Relaxed surfaces of CoSi (P213)

Miller indices refer to the conventional cell with roughly a = 4.4 Å. A slab's termination, or an adsorbate's site, needn't be the most stable one. Unless it was free, the lattice is the bulk crystal's, which may come from another functional.

A (100) slab with C added as an adsorbate (1 C, 16 Co and 16 Si atoms), relaxed in r2SCAN with the first 16 atoms held:
33
Lattice="4.3828 4.3828 0 -4.3828 4.3828 0 0 0 21.509" pbc="T T F"
Si 1.685 1.804 5.865
Co -0.497 2.61 5.907
Si 1.685 6.187 5.865
Co -0.497 6.993 5.907
Si -0.434 4.798 6.485
Si 3.949 4.798 6.485
Co -2.662 3.958 6.696
Co 1.721 3.958 6.696
Si 0.401 2.597 7.999
Co -1.754 6.103 7.983
Co 2.629 6.103 7.983
Si 0.401 6.98 7.999
Si -1.773 3.965 8.803
Si 2.61 3.965 8.803
Co 0.456 0.461 8.855
Co 0.456 4.844 8.855
Co -0.459 2.651 10.144
Co -0.457 7.037 10.142
Si 1.763 1.779 10.206
Si 1.761 6.16 10.198
Co -2.639 3.911 10.997
Si 3.971 4.747 11.045
Si -0.414 4.807 10.994
Co 1.757 3.946 11.057
Co -1.742 1.783 12.303
Co -1.751 6.128 12.312
Si 0.288 2.587 12.398
Si 0.417 7.036 12.58
C 1.787 3.334 13.088
Co -3.814 4.83 13.119
Co 0.481 4.803 13.087
Si -1.705 3.989 13.162
Si 2.937 4.514 13.79

A (100) slab with C added as an adsorbate (1 C, 16 Co and 16 Si atoms), relaxed in r2SCAN with the first 16 atoms held:
33
Lattice="4.3828 4.3828 0 -4.3828 4.3828 0 0 0 21.509" pbc="T T F"
Si 1.685 1.804 5.865
Co -0.497 2.61 5.907
Si 1.685 6.187 5.865
Co -0.497 6.993 5.907
Si -0.434 4.798 6.485
Si 3.949 4.798 6.485
Co -2.662 3.958 6.696
Co 1.721 3.958 6.696
Si 0.401 2.597 7.999
Co -1.754 6.103 7.983
Co 2.629 6.103 7.983
Si 0.401 6.98 7.999
Si -1.773 3.965 8.803
Si 2.61 3.965 8.803
Co 0.456 0.461 8.855
Co 0.456 4.844 8.855
Co -0.454 2.656 10.143
Si 1.762 1.798 10.219
Si 1.79 6.157 10.171
Co -0.448 7.02 10.156
Co 1.706 3.914 11.037
Co -2.635 3.954 11.005
Si -0.433 4.787 11.007
Si 3.949 4.773 11.002
Co -1.717 1.759 12.289
Co -1.684 6.192 12.384
Si 0.579 6.925 12.374
Si 0.393 2.612 12.59
Co -3.962 4.73 13.143
Si -1.761 3.954 13.171
Co 0.313 4.824 13.168
Si 2.381 4.21 13.347
C -0.651 7.461 13.589

A (100) slab (16 Co and 16 Si atoms), relaxed in r2SCAN with the first 16 atoms held:
32
Lattice="4.3828 4.3828 0 -4.3828 4.3828 0 0 0 21.509" pbc="T T F"
Si 1.685 1.804 5.865
Co -0.497 2.61 5.907
Si 1.685 6.187 5.865
Co -0.497 6.993 5.907
Si -0.434 4.798 6.485
Si 3.949 4.798 6.485
Co -2.662 3.958 6.696
Co 1.721 3.958 6.696
Si 0.401 2.597 7.999
Co -1.754 6.103 7.983
Co 2.629 6.103 7.983
Si 0.401 6.98 7.999
Si -1.773 3.965 8.803
Si 2.61 3.965 8.803
Co 0.456 0.461 8.855
Co 0.456 4.844 8.855
Si 1.774 1.778 10.208
Co -0.453 2.658 10.156
Si 1.775 6.162 10.208
Co -0.454 7.04 10.156
Si -0.397 0.412 11.014
Co -2.627 3.917 11.029
Co 1.758 3.917 11.03
Si -0.398 4.795 11.012
Co -1.715 1.775 12.316
Co -1.715 6.158 12.316
Si 0.44 2.615 12.528
Si 0.439 6.998 12.528
Si -1.679 4.003 13.146
Si 2.705 4.003 13.147
Co -3.88 4.812 13.107
Co 0.503 4.81 13.104

A (100) slab with CO added as an adsorbate (1 C, 16 Co, 1 O and 16 Si atoms), relaxed in r2SCAN with the first 16 atoms held:
34
Lattice="4.3828 4.3828 0 -4.3828 4.3828 0 0 0 21.509" pbc="T T F"
Si 1.685 1.804 5.865
Co -0.497 2.61 5.907
Si 1.685 6.187 5.865
Co -0.497 6.993 5.907
Si -0.434 4.798 6.485
Si 3.949 4.798 6.485
Co -2.662 3.958 6.696
Co 1.721 3.958 6.696
Si 0.401 2.597 7.999
Co -1.754 6.103 7.983
Co 2.629 6.103 7.983
Si 0.401 6.98 7.999
Si -1.773 3.965 8.803
Si 2.61 3.965 8.803
Co 0.456 0.461 8.855
Co 0.456 4.844 8.855
Co -0.451 2.647 10.145
Si 1.77 1.782 10.209
Si 1.772 6.155 10.206
Co -0.463 7.044 10.155
Si -0.393 0.405 11.007
Co -2.629 3.903 11.007
Si -0.4 4.792 11.008
Co 1.721 3.925 11.065
Co -1.702 1.761 12.312
Co -1.712 6.12 12.307
Si 0.444 6.968 12.543
Si 0.453 2.59 12.561
Si -1.701 3.97 13.11
Si 2.729 3.966 13.143
Co -3.881 4.782 13.102
Co 0.558 4.779 13.249
C 0.522 4.89 14.987
O 0.489 4.976 16.13

A (110) slab with C added as an adsorbate (1 C, 24 Co and 24 Si atoms), relaxed in r2SCAN with the first 24 atoms held:
49
Lattice="4.3828 6.1983 0 -4.3828 6.1983 0 0 0 22.9284" pbc="T T F"
Si -2.651 6.339 5.817
Si 1.731 6.339 5.817
Si -1.732 2.564 6.362
Co -0.482 6.876 6.407
Co 3.901 6.876 6.407
Si -1.732 8.762 6.362
Co 0.506 3.031 7.042
Co 0.506 9.229 7.042
Co -1.743 4.685 7.202
Co 2.64 4.685 7.202
Si 0.4 5.187 7.737
Si 0.4 11.386 7.737
Co -2.659 7.088 7.972
Co 1.724 7.088 7.972
Si -0.415 1.557 8.484
Si -0.415 7.756 8.484
Si 1.787 3.128 8.853
Si 1.787 9.326 8.853
Si -1.775 5.611 9.427
Si 2.607 5.611 9.427
Co -0.466 3.766 9.452
Co -0.466 9.964 9.452
Co -3.918 6.194 10.075
Co 0.465 6.194 10.075
Co -1.733 7.754 10.352
Co 2.669 7.752 10.37
Si 0.414 2.128 11.027
Co -2.652 3.976 10.977
Co 1.734 3.977 10.998
Si 0.416 8.339 10.993
Si -0.409 4.624 11.564
Si -0.384 10.819 11.584
Si -2.594 6.182 11.932
Si 1.771 6.191 11.892
Co -0.449 6.847 12.432
Co 3.918 6.842 12.565
Si -1.779 2.547 12.68
Si -1.765 8.755 12.66
Co 0.452 3.071 13.245
Co 0.47 9.278 13.235
Co -1.698 4.695 13.376
Co 2.659 4.741 13.378
Co 1.729 6.945 14.009
Co -2.527 7.079 13.988
Si 0.353 5.184 14.07
Si 0.537 11.359 14.179
C 3.313 6.101 14.532
Si -0.409 7.655 14.598
Si -0.143 1.522 14.78

A (110) slab with C added as an adsorbate (1 C, 24 Co and 24 Si atoms), relaxed in r2SCAN with the first 24 atoms held:
49
Lattice="4.3828 6.1983 0 -4.3828 6.1983 0 0 0 22.9284" pbc="T T F"
Si -2.651 6.339 5.817
Si 1.731 6.339 5.817
Si -1.732 2.564 6.362
Co -0.482 6.876 6.407
Co 3.901 6.876 6.407
Si -1.732 8.762 6.362
Co 0.506 3.031 7.042
Co 0.506 9.229 7.042
Co -1.743 4.685 7.202
Co 2.64 4.685 7.202
Si 0.4 5.187 7.737
Si 0.4 11.386 7.737
Co -2.659 7.088 7.972
Co 1.724 7.088 7.972
Si -0.415 1.557 8.484
Si -0.415 7.756 8.484
Si 1.787 3.128 8.853
Si 1.787 9.326 8.853
Si -1.775 5.611 9.427
Si 2.607 5.611 9.427
Co -0.466 3.766 9.452
Co -0.466 9.964 9.452
Co -3.918 6.194 10.075
Co 0.465 6.194 10.075
Co -1.738 7.75 10.345
Co 2.668 7.749 10.371
Si 0.415 2.131 11.001
Co -2.664 3.979 10.974
Co 1.724 3.99 10.997
Si 0.417 8.329 10.98
Si -0.413 4.639 11.552
Si -0.39 10.846 11.592
Si -2.605 6.176 11.934
Si 1.782 6.2 11.943
Co -0.478 6.851 12.42
Co -0.446 0.735 12.63
Si -1.74 8.777 12.623
Si 2.563 8.735 12.672
Co 0.504 3.059 13.247
Co 0.443 9.24 13.22
Co -1.689 4.673 13.369
Co 2.737 4.758 13.41
Co 1.539 6.989 14.01
Co -2.658 7.109 13.972
Si 0.369 5.163 14.087
Si 0.567 11.24 14.18
C 0.123 1.695 14.346
Si -0.522 7.649 14.597
Si 3.416 6.596 15.086

A (110) slab (24 Co and 24 Si atoms), relaxed in r2SCAN with the first 24 atoms held:
48
Lattice="4.3828 6.1983 0 -4.3828 6.1983 0 0 0 22.9284" pbc="T T F"
Si -2.651 6.339 5.817
Si 1.731 6.339 5.817
Si -1.732 2.564 6.362
Co -0.482 6.876 6.407
Co 3.901 6.876 6.407
Si -1.732 8.762 6.362
Co 0.506 3.031 7.042
Co 0.506 9.229 7.042
Co -1.743 4.685 7.202
Co 2.64 4.685 7.202
Si 0.4 5.187 7.737
Si 0.4 11.386 7.737
Co -2.659 7.088 7.972
Co 1.724 7.088 7.972
Si -0.415 1.557 8.484
Si -0.415 7.756 8.484
Si 1.787 3.128 8.853
Si 1.787 9.326 8.853
Si -1.775 5.611 9.427
Si 2.607 5.611 9.427
Co -0.466 3.766 9.452
Co -0.466 9.964 9.452
Co -3.918 6.194 10.075
Co 0.465 6.194 10.075
Co -1.726 7.752 10.354
Co 2.657 7.752 10.353
Si 0.416 2.138 11.001
Co -2.658 3.983 10.978
Co 1.725 3.982 10.978
Si 0.416 8.336 11.001
Si -0.405 4.621 11.575
Si -0.405 10.82 11.575
Si -2.605 6.192 11.945
Si 1.778 6.192 11.944
Co -0.467 0.661 12.458
Co -0.467 6.859 12.458
Si -1.79 2.562 12.692
Si -1.79 8.76 12.693
Co 0.45 3.065 13.227
Co 0.45 9.263 13.228
Co -1.684 4.718 13.386
Co 2.699 4.719 13.386
Co -2.671 7.071 14.022
Co 1.712 7.071 14.021
Si 0.461 5.184 14.069
Si 0.461 11.383 14.068
Si -0.459 1.411 14.612
Si -0.459 7.609 14.612

A (110) slab with CO added as an adsorbate (1 C, 24 Co, 1 O and 24 Si atoms), relaxed in r2SCAN with the first 24 atoms held:
50
Lattice="4.3828 6.1983 0 -4.3828 6.1983 0 0 0 22.9284" pbc="T T F"
Si -2.651 6.339 5.817
Si 1.731 6.339 5.817
Si -1.732 2.564 6.362
Co -0.482 6.876 6.407
Co 3.901 6.876 6.407
Si -1.732 8.762 6.362
Co 0.506 3.031 7.042
Co 0.506 9.229 7.042
Co -1.743 4.685 7.202
Co 2.64 4.685 7.202
Si 0.4 5.187 7.737
Si 0.4 11.386 7.737
Co -2.659 7.088 7.972
Co 1.724 7.088 7.972
Si -0.415 1.557 8.484
Si -0.415 7.756 8.484
Si 1.787 3.128 8.853
Si 1.787 9.326 8.853
Si -1.775 5.611 9.427
Si 2.607 5.611 9.427
Co -0.466 3.766 9.452
Co -0.466 9.964 9.452
Co -3.918 6.194 10.075
Co 0.465 6.194 10.075
Co -1.734 7.752 10.366
Co 2.654 7.758 10.365
Si 0.415 2.136 11.005
Co -2.662 3.987 10.966
Co 1.717 3.989 10.977
Si 0.407 8.335 10.996
Si -0.407 4.636 11.57
Si -0.418 10.825 11.56
Si 1.784 6.206 11.946
Si -2.604 6.2 11.957
Co -0.426 0.66 12.503
Co -0.472 6.88 12.492
Si -1.799 2.563 12.635
Si -1.817 8.746 12.709
Co 0.439 3.091 13.214
Co 0.438 9.275 13.199
Co -1.696 4.717 13.371
Co 2.686 4.716 13.379
Co 1.705 7.092 14.03
Si 0.444 11.362 13.996
Si 0.459 5.198 14.052
Co -2.747 7.053 14.285
Si -0.553 1.568 14.595
Si -0.399 7.704 14.595
C -2.553 6.865 15.996
O -2.47 6.704 17.132

A (110) slab with CO added as an adsorbate (1 C, 24 Co, 1 O and 24 Si atoms), relaxed in r2SCAN with the first 24 atoms held:
50
Lattice="4.3828 6.1983 0 -4.3828 6.1983 0 0 0 22.9284" pbc="T T F"
Si -2.651 6.339 5.817
Si 1.731 6.339 5.817
Si -1.732 2.564 6.362
Co -0.482 6.876 6.407
Co 3.901 6.876 6.407
Si -1.732 8.762 6.362
Co 0.506 3.031 7.042
Co 0.506 9.229 7.042
Co -1.743 4.685 7.202
Co 2.64 4.685 7.202
Si 0.4 5.187 7.737
Si 0.4 11.386 7.737
Co -2.659 7.088 7.972
Co 1.724 7.088 7.972
Si -0.415 1.557 8.484
Si -0.415 7.756 8.484
Si 1.787 3.128 8.853
Si 1.787 9.326 8.853
Si -1.775 5.611 9.427
Si 2.607 5.611 9.427
Co -0.466 3.766 9.452
Co -0.466 9.964 9.452
Co -3.918 6.194 10.075
Co 0.465 6.194 10.075
Co -1.73 7.746 10.36
Co 2.653 7.755 10.355
Si 0.409 2.13 11.004
Co -2.632 3.989 11.012
Co 1.713 3.976 10.977
Si 0.417 8.339 10.989
Si -0.417 10.817 11.548
Si -0.405 4.626 11.586
Si -2.598 6.185 11.943
Si 1.778 6.203 11.93
Co 3.925 6.838 12.465
Co -0.453 6.857 12.458
Si -1.786 2.553 12.698
Si -1.802 8.719 12.68
Co 0.444 3.04 13.23
Co 0.442 9.289 13.193
Co 2.652 4.684 13.349
Co -1.703 4.738 13.487
Si 0.508 5.166 14.021
Co 1.71 7.069 14.021
Si 0.313 11.377 14.013
Co -2.659 6.949 14.124
Si -0.48 1.442 14.63
Si -0.406 7.737 14.599
C -1.942 5.523 15.208
O -1.849 5.233 16.342
